Relaxed structures from a DFT study of the surface groups on β-Si3N4(0001) with 6.0 F and 6.0 NH per nm²

They can include metastable forms, forms that only their symmetry keeps from distorting, and reference structures, such as a clean host or a free molecule. Many lattices were held, and may come from another functional. Learned potentials proposed many of the starting structures, and made any amorphous part.

A slab (9 F, 27 H, 60 N and 45 Si atoms), relaxed in r2SCAN+rVV10 with the first 60 atoms held:
141
Lattice="13.1581 0 0 -6.5791 11.3953 0 0 0 18" pbc="T T F"
H 10.907 0.976 4.75
H 6.859 1.361 4.75
H 1.971 1.461 4.75
H 4.328 4.775 4.75
H 0.28 5.159 4.75
H 8.55 5.26 4.75
H -2.251 8.573 4.75
H 6.859 8.957 4.75
H 1.971 9.058 4.75
H 4.546 1.866 5.11
H -0.657 2.727 5.11
H 9.268 3.005 5.109
H -2.033 5.664 5.11
H 5.922 6.525 5.11
H 2.689 6.803 5.109
H 4.546 9.463 5.11
H -0.657 10.323 5.11
H -3.89 10.602 5.109
N 8.772 0 5.947
Si 10.487 0.212 5.947
Si 7.731 1.379 5.947
Si 1.52 2.207 5.947
N -0.203 2.392 5.947
N 4.609 2.426 5.947
N 8.752 2.779 5.947
N 2.193 3.798 5.947
Si 3.908 4.011 5.947
Si 1.152 5.177 5.947
Si 8.099 6.006 5.947
N -1.97 6.225 5.947
N 6.376 6.191 5.947
N 2.173 6.577 5.947
N -4.386 7.597 5.947
Si -2.672 7.809 5.947
Si 7.731 8.975 5.947
Si 1.52 9.804 5.947
N -0.203 9.989 5.947
N 4.609 10.023 5.947
N -4.406 10.375 5.947
N 4.386 0 7.399
N 10.985 1.02 7.399
N 1.97 1.372 7.399
N 6.782 1.406 7.399
Si 5.059 1.591 7.399
Si -1.152 2.42 7.399
Si 9.251 3.586 7.399
N -2.193 3.799 7.399
N 4.406 4.818 7.399
N 0.203 5.205 7.399
N 8.549 5.171 7.399
Si -1.52 5.389 7.399
Si 5.427 6.218 7.399
Si 2.672 7.384 7.399
N 4.386 7.597 7.399
N -2.173 8.617 7.399
N 1.97 8.969 7.399
N 6.782 9.003 7.399
Si 5.059 9.188 7.399
Si -1.152 10.017 7.399
Si -3.908 11.183 7.399
Si 10.488 0.202 8.841
Si 7.739 1.385 8.841
Si 1.51 2.211 8.841
Si 3.909 4 8.841
Si 1.16 5.184 8.841
Si 8.089 6.01 8.841
Si -2.67 7.799 8.841
Si 7.739 8.982 8.841
Si 1.51 9.808 8.841
N 8.772 0 8.852
N -0.218 2.387 8.853
N 4.622 2.416 8.853
N 8.755 2.794 8.853
N 2.193 3.798 8.852
N -1.957 6.215 8.853
N 6.361 6.185 8.853
N 2.176 6.593 8.853
N -4.386 7.597 8.852
N -0.218 9.983 8.853
N 4.621 10.013 8.853
N -4.403 10.391 8.853
N 10.949 1.029 10.284
N 1.996 1.399 10.284
N 6.793 1.371 10.284
Si 5.077 1.589 10.319
Si -1.162 2.406 10.319
Si 9.244 3.602 10.319
N 4.37 4.827 10.284
N 0.214 5.169 10.284
N 8.575 5.197 10.284
Si -1.502 5.387 10.319
Si 5.417 6.204 10.319
Si 2.665 7.4 10.32
N -2.209 8.626 10.284
N 1.996 8.996 10.285
N 6.793 8.968 10.284
Si 5.076 9.186 10.319
Si -1.162 10.003 10.319
Si -3.914 11.199 10.319
N 4.386 0 10.421
N -2.193 3.799 10.421
N 4.386 7.597 10.422
Si 10.464 0.23 11.728
Si 7.727 1.351 11.728
Si 1.546 2.218 11.728
N -0.141 2.353 11.693
N 4.613 2.5 11.693
N 8.686 2.745 11.693
Si 3.885 4.028 11.728
Si 1.148 5.149 11.729
Si 8.125 6.017 11.728
N 6.438 6.151 11.693
N -1.967 6.299 11.693
N 2.107 6.543 11.694
Si -2.694 7.827 11.729
Si 7.727 8.948 11.728
Si 1.546 9.815 11.729
N -0.141 9.949 11.694
N 4.612 10.097 11.693
N -4.472 10.342 11.693
N 8.772 0 11.881
N 2.193 3.798 11.881
N -4.386 7.597 11.881
H 4.64 1.977 12.561
H -0.607 2.591 12.561
H 9.125 3.03 12.561
H -1.939 5.776 12.561
H 5.972 6.39 12.561
H 2.546 6.829 12.561
H 4.64 9.574 12.561
H -0.608 10.187 12.561
H -4.033 10.627 12.561
F 10.927 1.072 13.002
F 6.766 1.328 13.002
F 2.045 1.397 13.002
F 4.347 4.871 13.002
F 0.187 5.125 13.003
F 8.625 5.196 13.002
F -2.232 8.669 13.002
F 6.766 8.925 13.002
F 2.046 8.995 13.003

A slab (9 F, 27 H, 60 N and 45 Si atoms), relaxed in rev-vdW-DF2 with the first 60 atoms held:
141
Lattice="13.1581 0 0 -6.5791 11.3953 0 0 0 18" pbc="T T F"
H 10.907 0.976 4.75
H 6.859 1.361 4.75
H 1.971 1.461 4.75
H 4.328 4.775 4.75
H 0.28 5.159 4.75
H 8.55 5.26 4.75
H -2.251 8.573 4.75
H 6.859 8.957 4.75
H 1.971 9.058 4.75
H 4.546 1.866 5.11
H -0.657 2.727 5.11
H 9.268 3.005 5.109
H -2.033 5.664 5.11
H 5.922 6.525 5.11
H 2.689 6.803 5.109
H 4.546 9.463 5.11
H -0.657 10.323 5.11
H -3.89 10.602 5.109
N 8.772 0 5.947
Si 10.487 0.212 5.947
Si 7.731 1.379 5.947
Si 1.52 2.207 5.947
N -0.203 2.392 5.947
N 4.609 2.426 5.947
N 8.752 2.779 5.947
N 2.193 3.798 5.947
Si 3.908 4.011 5.947
Si 1.152 5.177 5.947
Si 8.099 6.006 5.947
N -1.97 6.225 5.947
N 6.376 6.191 5.947
N 2.173 6.577 5.947
N -4.386 7.597 5.947
Si -2.672 7.809 5.947
Si 7.731 8.975 5.947
Si 1.52 9.804 5.947
N -0.203 9.989 5.947
N 4.609 10.023 5.947
N -4.406 10.375 5.947
N 4.386 0 7.399
N 10.985 1.02 7.399
N 1.97 1.372 7.399
N 6.782 1.406 7.399
Si 5.059 1.591 7.399
Si -1.152 2.42 7.399
Si 9.251 3.586 7.399
N -2.193 3.799 7.399
N 4.406 4.818 7.399
N 0.203 5.205 7.399
N 8.549 5.171 7.399
Si -1.52 5.389 7.399
Si 5.427 6.218 7.399
Si 2.672 7.384 7.399
N 4.386 7.597 7.399
N -2.173 8.617 7.399
N 1.97 8.969 7.399
N 6.782 9.003 7.399
Si 5.059 9.188 7.399
Si -1.152 10.017 7.399
Si -3.908 11.183 7.399
N 8.772 0 8.871
Si 10.491 0.209 8.858
Si 7.732 1.384 8.858
Si 1.514 2.206 8.858
N -0.218 2.387 8.866
N 4.621 2.416 8.866
N 8.755 2.794 8.866
N 2.193 3.798 8.871
Si 3.912 4.007 8.858
Si 1.153 5.182 8.858
Si 8.093 6.004 8.858
N -1.958 6.215 8.865
N 6.361 6.185 8.866
N 2.176 6.592 8.865
N -4.386 7.597 8.871
Si -2.667 7.805 8.858
Si 7.732 8.981 8.858
Si 1.514 9.803 8.858
N -0.218 9.984 8.865
N 4.621 10.013 8.866
N -4.403 10.391 8.866
N 10.951 1.03 10.314
N 1.995 1.396 10.314
N 6.791 1.372 10.314
Si 5.07 1.595 10.345
Si -1.153 2.409 10.345
Si 9.242 3.593 10.345
N 4.372 4.828 10.314
N 0.212 5.17 10.314
N 8.574 5.195 10.314
Si -1.51 5.394 10.345
Si 5.426 6.207 10.345
Si 2.663 7.391 10.345
N -2.207 8.627 10.314
N 1.996 8.993 10.314
N 6.791 8.969 10.314
Si 5.069 9.192 10.345
Si -1.153 10.006 10.345
Si -3.916 11.189 10.345
N 4.386 0 10.447
N -2.193 3.799 10.447
N 4.386 7.597 10.447
N -0.142 2.353 11.737
N 4.612 2.499 11.737
N 8.688 2.745 11.737
N 6.437 6.152 11.737
N -1.967 6.298 11.737
N 2.108 6.543 11.737
N -0.142 9.95 11.737
N 4.612 10.096 11.737
N -4.471 10.342 11.737
Si 10.469 0.239 11.775
Si 7.717 1.35 11.775
Si 1.552 2.21 11.775
Si 3.89 4.037 11.775
Si 1.138 5.148 11.774
Si 8.13 6.008 11.775
Si -2.69 7.836 11.774
Si 7.717 8.947 11.775
Si 1.552 9.807 11.774
N 8.772 0 11.931
N 2.193 3.798 11.931
N -4.386 7.597 11.931
H 4.636 1.962 12.608
H -0.618 2.602 12.608
H 9.141 3.033 12.608
H -1.944 5.761 12.608
H 5.961 6.4 12.608
H 2.561 6.831 12.608
H 4.635 9.559 12.608
H -0.618 10.197 12.608
H -4.017 10.63 12.608
F 10.932 1.09 13.065
F 6.749 1.326 13.065
F 2.057 1.383 13.065
F 4.353 4.887 13.065
F 0.17 5.124 13.064
F 8.636 5.182 13.065
F -2.227 8.686 13.065
F 6.748 8.922 13.065
F 2.057 8.981 13.064

A slab (9 F, 27 H, 60 N and 45 Si atoms), relaxed in PBEsol with the first 60 atoms held:
141
Lattice="13.1581 0 0 -6.5791 11.3953 0 0 0 18" pbc="T T F"
H 10.907 0.976 4.75
H 6.859 1.361 4.75
H 1.971 1.461 4.75
H 4.328 4.775 4.75
H 0.28 5.159 4.75
H 8.55 5.26 4.75
H -2.251 8.573 4.75
H 6.859 8.957 4.75
H 1.971 9.058 4.75
H 4.546 1.866 5.11
H -0.657 2.727 5.11
H 9.268 3.005 5.109
H -2.033 5.664 5.11
H 5.922 6.525 5.11
H 2.689 6.803 5.109
H 4.546 9.463 5.11
H -0.657 10.323 5.11
H -3.89 10.602 5.109
N 8.772 0 5.947
Si 10.487 0.212 5.947
Si 7.731 1.379 5.947
Si 1.52 2.207 5.947
N -0.203 2.392 5.947
N 4.609 2.426 5.947
N 8.752 2.779 5.947
N 2.193 3.798 5.947
Si 3.908 4.011 5.947
Si 1.152 5.177 5.947
Si 8.099 6.006 5.947
N -1.97 6.225 5.947
N 6.376 6.191 5.947
N 2.173 6.577 5.947
N -4.386 7.597 5.947
Si -2.672 7.809 5.947
Si 7.731 8.975 5.947
Si 1.52 9.804 5.947
N -0.203 9.989 5.947
N 4.609 10.023 5.947
N -4.406 10.375 5.947
N 4.386 0 7.399
N 10.985 1.02 7.399
N 1.97 1.372 7.399
N 6.782 1.406 7.399
Si 5.059 1.591 7.399
Si -1.152 2.42 7.399
Si 9.251 3.586 7.399
N -2.193 3.799 7.399
N 4.406 4.818 7.399
N 0.203 5.205 7.399
N 8.549 5.171 7.399
Si -1.52 5.389 7.399
Si 5.427 6.218 7.399
Si 2.672 7.384 7.399
N 4.386 7.597 7.399
N -2.173 8.617 7.399
N 1.97 8.969 7.399
N 6.782 9.003 7.399
Si 5.059 9.188 7.399
Si -1.152 10.017 7.399
Si -3.908 11.183 7.399
N 8.772 0 8.867
Si 10.489 0.209 8.852
Si 7.733 1.382 8.852
Si 1.516 2.207 8.852
N -0.215 2.387 8.86
N 4.62 2.418 8.86
N 8.754 2.792 8.86
N 2.193 3.798 8.867
Si 3.91 4.007 8.852
Si 1.154 5.181 8.852
Si 8.095 6.006 8.852
N -1.959 6.217 8.86
N 6.364 6.186 8.86
N 2.175 6.59 8.86
N -4.386 7.597 8.867
Si -2.67 7.806 8.852
Si 7.733 8.979 8.852
Si 1.516 9.804 8.852
N -0.215 9.984 8.86
N 4.62 10.015 8.86
N -4.404 10.388 8.86
N 10.95 1.035 10.301
N 2 1.394 10.301
N 6.787 1.369 10.301
Si 5.066 1.594 10.334
Si -1.152 2.412 10.334
Si 9.244 3.59 10.334
N 4.371 4.833 10.301
N 0.207 5.167 10.301
N 8.579 5.193 10.301
Si -1.513 5.393 10.334
Si 5.427 6.211 10.334
Si 2.665 7.389 10.334
N -2.208 8.632 10.301
N 2 8.991 10.301
N 6.786 8.966 10.301
Si 5.066 9.191 10.334
Si -1.152 10.009 10.334
Si -3.914 11.187 10.334
N 4.386 0 10.439
N -2.193 3.799 10.439
N 4.386 7.597 10.439
N -0.137 2.354 11.719
N 4.609 2.503 11.719
N 8.686 2.74 11.719
N 6.442 6.153 11.719
N -1.97 6.301 11.719
N 2.107 6.538 11.719
N -0.137 9.951 11.719
N 4.609 10.099 11.719
N -4.472 10.337 11.719
Si 10.466 0.242 11.755
Si 7.716 1.346 11.755
Si 1.555 2.211 11.755
Si 3.887 4.04 11.755
Si 1.137 5.144 11.755
Si 8.134 6.009 11.755
Si -2.693 7.838 11.755
Si 7.716 8.943 11.755
Si 1.556 9.808 11.755
N 8.772 0 11.922
N 2.193 3.798 11.922
N -4.386 7.597 11.922
H 4.657 1.976 12.595
H -0.617 2.576 12.595
H 9.119 3.046 12.595
H -1.923 5.774 12.595
H 5.962 6.375 12.595
H 2.54 6.843 12.595
H 4.657 9.572 12.595
H -0.617 10.173 12.595
H -4.04 10.642 12.595
F 10.937 1.085 13.04
F 6.75 1.333 13.04
F 2.05 1.381 13.04
F 4.358 4.883 13.04
F 0.171 5.13 13.04
F 8.629 5.179 13.04
F -2.222 8.682 13.04
F 6.75 8.929 13.04
F 2.051 8.978 13.04
